Relaxed structures from a DFT study of SiCl2N(CH3)2 adsorbed on Si-terminated NbSi2(10-12)

They can include metastable forms and reference structures, such as a clean host or a free molecule. Learned potentials proposed many of the starting structures, and made any amorphous part.

A slab (C2Cl2H6NNb27Si61), relaxed in rev-vdW-DF2 with the first 45 atoms held:
99
Lattice="14.3393 0 0 -4.658 10.7008 0 0 0 25" pbc="T T F"
Si 10.837 1.617 6
Si 6.56 2.243 6.037
Si -0.275 5.184 6
Si 9.787 5.81 6.037
Si 2.952 8.751 6
Si -1.325 9.377 6.037
Si 13.782 0.504 6.487
Si 2.67 4.071 6.487
Si 5.897 7.638 6.487
Nb 8.364 0.541 6.881
Si 4.105 1.081 6.863
Nb 11.592 4.108 6.881
Si 7.332 4.648 6.863
Nb 0.479 7.674 6.881
Si 10.559 8.215 6.863
Nb 0.284 2.986 7.313
Nb 3.511 6.553 7.313
Nb 6.738 10.12 7.313
Nb 1.702 0.082 7.744
Nb 4.929 3.648 7.744
Nb 8.156 7.215 7.744
Si 9.119 3.031 7.763
Si -1.993 6.598 7.763
Si 1.234 10.165 7.763
Si 12.238 1.901 8.138
Si 1.126 5.468 8.138
Si 4.353 9.035 8.138
Si 6.803 2.023 8.588
Si 2.526 2.649 8.626
Si 10.03 5.59 8.588
Si 5.753 6.216 8.626
Si -1.082 9.157 8.588
Si 8.981 9.783 8.626
Si 9.748 0.911 9.076
Si -1.364 4.478 9.076
Si 1.863 8.045 9.076
Nb 4.331 0.947 9.47
Si 0.071 1.487 9.451
Nb 7.558 4.514 9.47
Si 3.298 5.054 9.451
Nb 10.785 8.081 9.47
Si 6.525 8.621 9.451
Nb 10.589 3.393 9.901
Nb -0.523 6.96 9.901
Nb 2.704 10.526 9.901
Nb 12.003 0.496 10.306
Si 5.077 3.422 10.315
Nb 0.89 4.059 10.312
Si 8.317 7.005 10.333
Nb 4.117 7.628 10.307
Si -2.796 10.563 10.322
Si 8.22 2.301 10.702
Si 11.448 5.859 10.749
Si 0.333 9.441 10.707
Si 12.831 3.075 11.183
Si 5.933 6.004 11.241
Si 1.727 6.631 11.177
Si 9.173 9.553 11.226
Si 4.946 10.195 11.165
Si 2.73 2.435 11.263
Si 5.695 1.323 11.71
Si 8.955 4.897 11.702
Si -2.16 8.463 11.691
Nb 0.307 1.387 12.039
Nb 3.542 4.947 12.043
Nb 6.759 8.526 12.021
Si 10.503 1.862 12.2
Si -0.637 5.451 12.209
Si 2.573 9.023 12.203
Nb 3.355 0.206 12.415
Nb 6.576 3.772 12.382
Nb 9.826 7.349 12.463
Nb 7.949 0.853 12.848
Si 1.161 3.795 12.95
Nb 11.185 4.446 12.942
Si 4.4 7.348 12.942
Nb 0.093 8.023 12.865
Si 12.298 0.187 12.951
Si 4.214 2.637 13.218
Si -3.693 9.801 13.166
Si 7.446 6.259 13.267
Si 8.877 3.176 13.458
Si 12.838 2.59 13.566
Si 1.695 6.161 13.575
Si -2.125 6.889 13.572
Si 4.909 9.728 13.555
Si 1.027 10.424 13.601
Si 9.502 6.848 14.955
N 7.656 6.396 15.266
H 7.179 8.477 15.25
Cl 10.493 4.989 15.626
H 7.774 4.308 15.683
H 5.824 7.384 15.676
C 6.903 7.566 15.799
H 6.201 5.069 16.04
C 7.293 5.209 16.078
Cl 9.938 8.03 16.64
H 7.141 7.702 16.863
H 7.608 5.363 17.122

A slab (C2Cl2H6NNb27Si61), relaxed in rev-vdW-DF2 with the first 45 atoms held:
99
Lattice="14.3393 0 0 -4.658 10.7008 0 0 0 25" pbc="T T F"
Si 10.837 1.617 6
Si 6.56 2.243 6.037
Si -0.275 5.184 6
Si 9.787 5.81 6.037
Si 2.952 8.751 6
Si -1.325 9.377 6.037
Si 13.782 0.504 6.487
Si 2.67 4.071 6.487
Si 5.897 7.638 6.487
Nb 8.364 0.541 6.881
Si 4.105 1.081 6.863
Nb 11.592 4.108 6.881
Si 7.332 4.648 6.863
Nb 0.479 7.674 6.881
Si 10.559 8.215 6.863
Nb 0.284 2.986 7.313
Nb 3.511 6.553 7.313
Nb 6.738 10.12 7.313
Nb 1.702 0.082 7.744
Nb 4.929 3.648 7.744
Nb 8.156 7.215 7.744
Si 9.119 3.031 7.763
Si -1.993 6.598 7.763
Si 1.234 10.165 7.763
Si 12.238 1.901 8.138
Si 1.126 5.468 8.138
Si 4.353 9.035 8.138
Si 6.803 2.023 8.588
Si 2.526 2.649 8.626
Si 10.03 5.59 8.588
Si 5.753 6.216 8.626
Si -1.082 9.157 8.588
Si 8.981 9.783 8.626
Si 9.748 0.911 9.076
Si -1.364 4.478 9.076
Si 1.863 8.045 9.076
Nb 4.331 0.947 9.47
Si 0.071 1.487 9.451
Nb 7.558 4.514 9.47
Si 3.298 5.054 9.451
Nb 10.785 8.081 9.47
Si 6.525 8.621 9.451
Nb 10.589 3.393 9.901
Nb -0.523 6.96 9.901
Nb 2.704 10.526 9.901
Nb 12.007 0.505 10.315
Si 5.082 3.423 10.325
Nb 0.894 4.059 10.309
Si 8.306 6.992 10.319
Nb 4.119 7.626 10.306
Si -2.797 10.565 10.324
Si 8.218 2.304 10.712
Si 11.452 5.877 10.705
Si 0.335 9.437 10.713
Si 12.858 3.1 11.156
Si 1.723 6.633 11.176
Si 9.184 9.564 11.242
Si 4.95 10.199 11.18
Si 2.727 2.433 11.263
Si 5.951 5.994 11.253
Si 5.71 1.327 11.713
Si 8.94 4.902 11.712
Si -2.172 8.475 11.688
Nb 0.303 1.382 12.038
Nb 3.534 4.947 12.042
Nb 6.758 8.502 12.038
Si 10.46 1.878 12.226
Si -0.65 5.475 12.214
Si 2.575 9.036 12.215
Nb 3.359 0.207 12.41
Nb 6.589 3.772 12.41
Nb 9.81 7.347 12.391
Si 12.285 0.155 12.911
Nb 7.972 0.884 12.871
Si 1.143 3.804 12.939
Nb 11.221 4.464 12.897
Si 4.377 7.349 12.942
Nb 0.075 8.025 12.87
Si 4.203 2.634 13.215
Si 7.424 6.194 13.211
Si -3.677 9.763 13.206
Si 12.743 2.438 13.577
Si 8.914 3.299 13.588
Si 1.726 6.201 13.571
Si -2.211 6.884 13.597
Si 4.896 9.705 13.573
Si 1.032 10.434 13.608
Si 12.022 4.271 15.378
H 10.691 1.694 15.522
N 12.691 2.453 15.518
H 11.969 0.478 15.828
H 0.43 2.811 15.806
H -0.091 1.112 16.014
C 11.65 1.514 16.026
C -0.361 2.164 16.2
Cl -0.665 5.303 16.188
Cl 10.662 4.418 16.975
H 11.521 1.666 17.107
H -0.468 2.334 17.281

A slab (C2Cl2H6NNb27Si61), relaxed in rev-vdW-DF2 with the first 45 atoms held:
99
Lattice="14.3393 0 0 -4.658 10.7008 0 0 0 25" pbc="T T F"
Si 10.837 1.617 6
Si 6.56 2.243 6.037
Si -0.275 5.184 6
Si 9.787 5.81 6.037
Si 2.952 8.751 6
Si -1.325 9.377 6.037
Si 13.782 0.504 6.487
Si 2.67 4.071 6.487
Si 5.897 7.638 6.487
Nb 8.364 0.541 6.881
Si 4.105 1.081 6.863
Nb 11.592 4.108 6.881
Si 7.332 4.648 6.863
Nb 0.479 7.674 6.881
Si 10.559 8.215 6.863
Nb 0.284 2.986 7.313
Nb 3.511 6.553 7.313
Nb 6.738 10.12 7.313
Nb 1.702 0.082 7.744
Nb 4.929 3.648 7.744
Nb 8.156 7.215 7.744
Si 9.119 3.031 7.763
Si -1.993 6.598 7.763
Si 1.234 10.165 7.763
Si 12.238 1.901 8.138
Si 1.126 5.468 8.138
Si 4.353 9.035 8.138
Si 6.803 2.023 8.588
Si 2.526 2.649 8.626
Si 10.03 5.59 8.588
Si 5.753 6.216 8.626
Si -1.082 9.157 8.588
Si 8.981 9.783 8.626
Si 9.748 0.911 9.076
Si -1.364 4.478 9.076
Si 1.863 8.045 9.076
Nb 4.331 0.947 9.47
Si 0.071 1.487 9.451
Nb 7.558 4.514 9.47
Si 3.298 5.054 9.451
Nb 10.785 8.081 9.47
Si 6.525 8.621 9.451
Nb 10.589 3.393 9.901
Nb -0.523 6.96 9.901
Nb 2.704 10.526 9.901
Nb 11.996 0.499 10.299
Si 5.085 3.422 10.324
Nb 0.9 4.059 10.317
Si 8.306 6.981 10.324
Nb 4.127 7.619 10.305
Si -2.768 10.571 10.351
Si 8.225 2.304 10.697
Si 11.444 5.871 10.713
Si 0.333 9.442 10.729
Si 12.829 3.07 11.181
Si 1.739 6.628 11.158
Si 9.144 9.537 11.164
Si 4.954 10.192 11.163
Si 2.73 2.41 11.272
Si 5.96 5.995 11.262
Si 5.701 1.34 11.704
Si 8.932 4.891 11.721
Si -2.184 8.481 11.72
Nb 0.284 1.377 12.03
Nb 3.543 4.942 12.037
Nb 6.761 8.514 12.036
Si 10.468 1.902 12.216
Si -0.649 5.435 12.205
Si 2.59 9.024 12.213
Nb 6.587 3.767 12.416
Nb 9.805 7.344 12.416
Nb 3.364 0.198 12.523
Nb 7.984 0.906 12.829
Si 12.268 0.216 12.928
Nb 11.194 4.443 12.871
Si 4.386 7.387 12.943
Nb 0.084 8.002 12.878
Si 1.156 3.746 12.962
Si -3.867 9.794 13.145
Si 4.219 2.657 13.221
Si 7.429 6.202 13.221
Si 1.68 6.104 13.529
Si -2.215 6.813 13.546
Si 12.779 2.577 13.581
Si 8.923 3.283 13.607
Si 4.997 9.806 13.561
Si 1.129 10.398 13.657
Si -0.371 8.884 15.234
Cl -1.953 10.389 15.281
H 2.369 8.44 15.53
N 1.03 10.096 15.619
H 4.699 1.236 16.026
H 3.115 9.994 16.011
C 2.223 9.359 16.117
C 5.494 0.61 16.446
H 6.432 1.187 16.451
Cl -0.66 7.927 17.083
H 2.07 9.094 17.174
H 5.233 0.32 17.476

A slab (C2Cl2H6NNb27Si61), relaxed in rev-vdW-DF2 with the first 45 atoms held:
99
Lattice="14.3393 0 0 -4.658 10.7008 0 0 0 25" pbc="T T F"
Si 10.837 1.617 6
Si 6.56 2.243 6.037
Si -0.275 5.184 6
Si 9.787 5.81 6.037
Si 2.952 8.751 6
Si -1.325 9.377 6.037
Si 13.782 0.504 6.487
Si 2.67 4.071 6.487
Si 5.897 7.638 6.487
Nb 8.364 0.541 6.881
Si 4.105 1.081 6.863
Nb 11.592 4.108 6.881
Si 7.332 4.648 6.863
Nb 0.479 7.674 6.881
Si 10.559 8.215 6.863
Nb 0.284 2.986 7.313
Nb 3.511 6.553 7.313
Nb 6.738 10.12 7.313
Nb 1.702 0.082 7.744
Nb 4.929 3.648 7.744
Nb 8.156 7.215 7.744
Si 9.119 3.031 7.763
Si -1.993 6.598 7.763
Si 1.234 10.165 7.763
Si 12.238 1.901 8.138
Si 1.126 5.468 8.138
Si 4.353 9.035 8.138
Si 6.803 2.023 8.588
Si 2.526 2.649 8.626
Si 10.03 5.59 8.588
Si 5.753 6.216 8.626
Si -1.082 9.157 8.588
Si 8.981 9.783 8.626
Si 9.748 0.911 9.076
Si -1.364 4.478 9.076
Si 1.863 8.045 9.076
Nb 4.331 0.947 9.47
Si 0.071 1.487 9.451
Nb 7.558 4.514 9.47
Si 3.298 5.054 9.451
Nb 10.785 8.081 9.47
Si 6.525 8.621 9.451
Nb 10.589 3.393 9.901
Nb -0.523 6.96 9.901
Nb 2.704 10.526 9.901
Nb 12.011 0.5 10.314
Si 5.086 3.422 10.319
Nb 0.889 4.056 10.306
Si 8.308 7 10.319
Nb 4.121 7.63 10.307
Si -2.793 10.555 10.319
Si 8.223 2.299 10.715
Si 11.452 5.88 10.701
Si 0.336 9.433 10.713
Si 12.832 3.037 11.126
Si 2.732 2.424 11.246
Si 1.724 6.625 11.162
Si 4.953 10.204 11.178
Si 5.957 6.004 11.253
Si 9.174 9.567 11.273
Si 5.705 1.324 11.712
Si 8.94 4.909 11.691
Si -2.178 8.454 11.708
Nb 0.319 1.375 12.029
Nb 3.531 4.943 12.048
Nb 6.762 8.512 12.04
Si 10.46 1.872 12.23
Si -0.647 5.474 12.218
Si 2.582 9.038 12.224
Nb 3.356 0.199 12.409
Nb 6.578 3.777 12.411
Nb 9.812 7.335 12.403
Si 12.293 0.307 12.938
Nb 7.96 0.876 12.868
Si 1.17 3.876 12.907
Nb 11.208 4.428 12.887
Si 4.39 7.387 12.937
Nb 0.072 8.017 12.873
Si 4.196 2.627 13.211
Si 7.426 6.196 13.215
Si -3.67 9.757 13.215
Si 8.892 3.299 13.538
Si -1.145 2.896 13.593
Si 1.835 6.329 13.573
Si -2.205 6.851 13.619
Si 4.975 9.779 13.582
Si 1.025 10.433 13.613
Si 11.364 3.617 15.362
N -1.16 2.919 15.537
H -0.418 4.924 15.557
H 12.799 0.848 15.838
H 0.809 3.65 15.855
H 0.166 1.351 16.038
C -0.229 3.961 16.052
C 13.456 1.635 16.225
Cl 10.319 1.96 16.153
Cl 11.21 4.984 16.95
H -0.383 4.082 17.134
H 13.29 1.749 17.306

A slab (C2Cl2H6NNb27Si61), relaxed in rev-vdW-DF2 with the first 45 atoms held:
99
Lattice="14.3393 0 0 -4.658 10.7008 0 0 0 25" pbc="T T F"
Si 10.837 1.617 6
Si 6.56 2.243 6.037
Si -0.275 5.184 6
Si 9.787 5.81 6.037
Si 2.952 8.751 6
Si -1.325 9.377 6.037
Si 13.782 0.504 6.487
Si 2.67 4.071 6.487
Si 5.897 7.638 6.487
Nb 8.364 0.541 6.881
Si 4.105 1.081 6.863
Nb 11.592 4.108 6.881
Si 7.332 4.648 6.863
Nb 0.479 7.674 6.881
Si 10.559 8.215 6.863
Nb 0.284 2.986 7.313
Nb 3.511 6.553 7.313
Nb 6.738 10.12 7.313
Nb 1.702 0.082 7.744
Nb 4.929 3.648 7.744
Nb 8.156 7.215 7.744
Si 9.119 3.031 7.763
Si -1.993 6.598 7.763
Si 1.234 10.165 7.763
Si 12.238 1.901 8.138
Si 1.126 5.468 8.138
Si 4.353 9.035 8.138
Si 6.803 2.023 8.588
Si 2.526 2.649 8.626
Si 10.03 5.59 8.588
Si 5.753 6.216 8.626
Si -1.082 9.157 8.588
Si 8.981 9.783 8.626
Si 9.748 0.911 9.076
Si -1.364 4.478 9.076
Si 1.863 8.045 9.076
Nb 4.331 0.947 9.47
Si 0.071 1.487 9.451
Nb 7.558 4.514 9.47
Si 3.298 5.054 9.451
Nb 10.785 8.081 9.47
Si 6.525 8.621 9.451
Nb 10.589 3.393 9.901
Nb -0.523 6.96 9.901
Nb 2.704 10.526 9.901
Nb 12.005 0.494 10.309
Si 5.078 3.423 10.321
Nb 0.896 4.049 10.303
Si 8.305 6.999 10.328
Nb 4.12 7.626 10.303
Si -2.796 10.557 10.32
Si 8.213 2.307 10.714
Si 11.45 5.856 10.744
Si 0.34 9.439 10.695
Si 2.736 2.429 11.247
Si 12.836 3.065 11.172
Si 5.958 6.004 11.232
Si 1.733 6.628 11.176
Si 9.171 9.544 11.207
Si 4.95 10.189 11.178
Si 5.694 1.332 11.724
Si 8.935 4.928 11.691
Si -2.177 8.472 11.72
Nb 0.309 1.384 12.033
Nb 3.537 4.943 12.038
Nb 6.759 8.514 12.032
Si 10.522 1.834 12.21
Si -0.614 5.44 12.196
Si 2.585 9.016 12.21
Nb 3.353 0.202 12.412
Nb 6.561 3.795 12.421
Nb 9.807 7.342 12.486
Nb 0.11 8.027 12.822
Nb 7.956 0.827 12.855
Si 1.177 3.8 12.941
Nb 11.185 4.444 12.913
Si 4.39 7.33 12.941
Si 12.31 0.181 12.959
Si 4.17 2.634 13.229
Si 7.388 6.224 13.236
Si -3.738 9.81 13.155
Si 8.863 3.145 13.383
Si 12.853 2.603 13.553
Si 1.703 6.172 13.582
Si -2.104 6.848 13.613
Si 4.897 9.68 13.576
Si 1.033 10.4 13.597
Si 10.007 6.81 14.993
Cl 10.11 4.625 15.448
N -2.521 7.117 15.522
H -2.933 9.214 15.536
H -1.714 5.175 15.904
H -1.252 8.769 15.939
C -2.308 8.482 16.067
C -1.748 6.168 16.368
H -0.719 6.548 16.458
Cl 8.938 7.484 16.676
H -2.581 8.492 17.132
H -2.205 6.097 17.366
